Relaxed crystal structures

La2CuNiO5 (P4/mmm), relaxed in r2SCAN:
{"group": "P4/mmm", "cell": {"a": 5.555, "c": 3.652}, "sites": [["La", "2e", 0, 0.5, 0.5], ["Ni", "1a", 0, 0, 0], ["Cu", "1c", 0.5, 0.5, 0], ["O", "1b", 0, 0, 0.5], ["O", "4j", 0.2596, 0.2596, 0]]}

La2Cu3Ni2O8 (I4/mmm), relaxed in r2SCAN:
{"group": "I4/mmm", "cell": {"a": 4.039, "c": 21.015}, "sites": [["La", "4e", 0, 0, 0.4151], ["Cu", "2a", 0, 0, 0], ["Cu", "4e", 0, 0, 0.1503], ["Ni", "4d", 0, 0.5, 0.25], ["O", "4c", 0, 0.5, 0], ["O", "8g", 0, 0.5, 0.1477], ["O", "4e", 0, 0, 0.2478]]}

CuNi3O4 (P4/nmm), relaxed in r2SCAN:
{"group": "P4/nmm", "origin": 2, "cell": {"a": 2.907, "c": 17.336}, "sites": [["Cu", "2c", 0.25, 0.25, 0.0692], ["O", "2c", 0.25, 0.25, 0.2008], ["Ni", "2c", 0.25, 0.25, 0.3187], ["O", "2c", 0.25, 0.25, 0.4394], ["Ni", "2c", 0.25, 0.25, 0.5605], ["O", "2c", 0.25, 0.25, 0.6813], ["Ni", "2c", 0.25, 0.25, 0.8033], ["O", "2c", 0.25, 0.25, 0.926]]}

CuNi3O4 (P4/nmm), relaxed in PBE+U:
{"group": "P4/nmm", "origin": 2, "cell": {"a": 2.992, "c": 17.178}, "sites": [["Cu", "2c", 0.25, 0.25, 0.0636], ["O", "2c", 0.25, 0.25, 0.1906], ["Ni", "2c", 0.25, 0.25, 0.314], ["O", "2c", 0.25, 0.25, 0.438], ["Ni", "2c", 0.25, 0.25, 0.5621], ["O", "2c", 0.25, 0.25, 0.6862], ["Ni", "2c", 0.25, 0.25, 0.8106], ["O", "2c", 0.25, 0.25, 0.9353]]}

Cu2Ni7O9 (I4/mmm), relaxed in r2SCAN:
{"group": "I4/mmm", "cell": {"a": 2.912, "c": 38.803}, "sites": [["Ni", "2a", 0, 0, 0], ["O", "4e", 0, 0, 0.054], ["Ni", "4e", 0, 0, 0.1079], ["O", "4e", 0, 0, 0.1606], ["Cu", "4e", 0, 0, 0.2192], ["O", "4e", 0, 0, 0.2829], ["Ni", "4e", 0, 0, 0.3376], ["O", "4e", 0, 0, 0.3921], ["Ni", "4e", 0, 0, 0.446], ["O", "2b", 0, 0, 0.5]]}

CuNi3O4 (P4/mmm), relaxed in r2SCAN:
{"group": "P4/mmm", "cell": {"a": 2.921, "c": 8.524}, "sites": [["Cu", "1a", 0, 0, 0], ["O", "1c", 0.5, 0.5, 0], ["O", "2g", 0, 0, 0.2599], ["Ni", "2h", 0.5, 0.5, 0.2534], ["Ni", "1b", 0, 0, 0.5], ["O", "1d", 0.5, 0.5, 0.5]]}

CuCrO2 (R-3m), relaxed in PBE+U:
{"group": "R-3m", "cell": {"a": 3.035, "c": 17.102}, "sites": [["Cu", "3a", 0, 0, 0], ["Cr", "3b", 0, 0, 0.5], ["O", "6c", 0, 0, 0.1083]]}
